Relaxed surfaces of SrAlSiN3 (Cc)

Miller indices refer to the conventional cell with roughly a = 9.8 Å, b = 5.8 Å, c = 5.2 Å, beta = 90.3°. A slab's termination, or an adsorbate's site, needn't be the most stable one. Unless it was free, the lattice is the bulk crystal's, which may come from another functional.

A (110) slab (6 Al, 18 N, 6 Si and 6 Sr atoms), relaxed in r2SCAN with the first 12 atoms held:
36
Lattice="5.158 0 0 0.009 5.7121 0 0 0 28.8154" pbc="T T F"
N 3.263 2.654 12.676
Al 5.065 3.176 12.835
Sr 2.589 5.178 12.923
N 0.018 4.905 13.479
N 0.684 1.899 13.968
Al 2.486 2.294 14.345
Si 5.099 0.478 14.613
N 3.396 0.782 15.066
N 2.597 3.704 15.535
Sr 0.01 3.354 16.045
N 0.817 0.155 16.14
Si 2.529 5.323 16.097
N 3.164 0.001 7.683
Sr 2.598 2.51 7.716
Al 4.859 0.335 8.108
N 0.134 2.033 8.545
N 0.661 4.798 9.041
Al 2.467 5.247 9.316
Si 5.103 3.344 9.618
N 3.374 3.623 10.026
N 2.577 0.824 10.682
Sr 0.015 0.534 11.093
Si 2.511 2.488 11.091
N 0.81 3.05 11.186
Sr 2.617 2.268 17.667
N 3.258 5.448 17.689
Al 5.07 0.268 17.834
N 0.036 2.039 18.368
N 0.656 4.75 19.079
Al 2.498 5.09 19.364
Si 5.106 3.225 19.59
N 3.377 3.522 20.035
N 2.73 0.742 20.631
Si 2.34 2.347 20.702
N 0.77 2.783 21.071
Sr 0.044 0.252 21.252

A (010) slab (8 Al, 24 N, 8 Si and 8 Sr atoms), relaxed in r2SCAN:
48
Lattice="5.158 0 0 0.018 9.8644 0 0 0 25.6818" pbc="T T F"
Sr 4.883 9.812 7.588
N 0.811 2.268 7.698
N 0.68 7.485 7.728
Sr 2.431 4.91 8.054
N 2.4 0.013 8.522
Si 2.111 1.654 8.502
Al 2.018 8.118 8.746
N 0.009 4.96 8.961
Si 5.092 6.635 8.998
Al 5.067 3.145 9.061
N 3.267 2.663 9.192
N 3.44 7.103 9.341
N 1.027 7.321 10.457
N 0.796 2.621 10.676
Al 2.559 3.213 10.883
Si 2.652 6.645 10.874
Sr 2.743 0.039 11.172
N 2.619 4.998 11.225
Sr 0.072 4.966 11.705
N 0.135 0.081 11.794
Al 0.088 8.136 11.935
Si 0.069 1.759 11.98
N 3.464 7.526 12.121
N 3.537 2.304 12.225
N 0.958 2.304 13.457
N 0.885 7.526 13.561
Si 2.648 1.759 13.702
Al 2.667 8.136 13.747
N 2.714 0.081 13.887
Sr 2.651 4.966 13.977
Sr 0.164 0.039 14.51
N 0.04 4.998 14.457
Al 5.138 3.213 14.799
Si 0.073 6.645 14.808
N 3.375 2.621 15.006
N 3.606 7.321 15.224
N 0.861 7.103 16.341
N 0.688 2.663 16.49
Al 2.488 3.145 16.62
N 2.588 4.96 16.721
Si 2.513 6.635 16.684
Al 4.597 8.118 16.936
N 4.979 0.013 17.16
Si 4.69 1.654 17.18
Sr 5.01 4.91 17.628
N 3.39 2.268 17.984
N 3.259 7.485 17.954
Sr 2.304 9.812 18.094

A (100) slab (6 Al, 18 N, 6 Si and 6 Sr atoms), relaxed in r2SCAN with the first 12 atoms held:
36
Lattice="5.158 0 0 0 5.7626 0 0 0 28.4239" pbc="T T F"
Sr 2.589 1.808 12.632
Sr 0.01 3.955 12.632
N 0.018 1.191 12.677
N 2.597 4.572 12.677
Si 5.108 0.859 14.358
Si 2.529 4.903 14.358
N 3.405 0.622 14.85
N 0.826 5.141 14.85
N 0.693 2.133 15.26
N 3.272 3.63 15.26
Al 2.495 2.007 15.792
Al 5.074 3.756 15.792
Sr 0.083 1.372 7.493
Sr 2.662 4.39 7.493
N 2.629 1.633 7.73
N 0.05 4.13 7.73
Si 2.517 1.98 9.406
Si 5.096 3.782 9.406
N 0.791 2.248 9.886
N 3.37 3.514 9.886
N 3.224 0.781 10.436
N 0.645 4.981 10.436
Al 5.049 0.874 10.819
Al 2.47 4.889 10.819
Sr 5.143 1.074 17.431
Sr 2.564 4.689 17.431
N 2.57 1.682 17.651
N 5.149 4.081 17.651
Si 2.449 2.038 19.325
Si 5.028 3.725 19.325
N 0.725 2.228 19.76
N 3.304 3.534 19.76
N 3.201 0.769 20.264
N 0.622 4.994 20.264
Al 4.985 0.836 20.52
Al 2.406 4.927 20.52
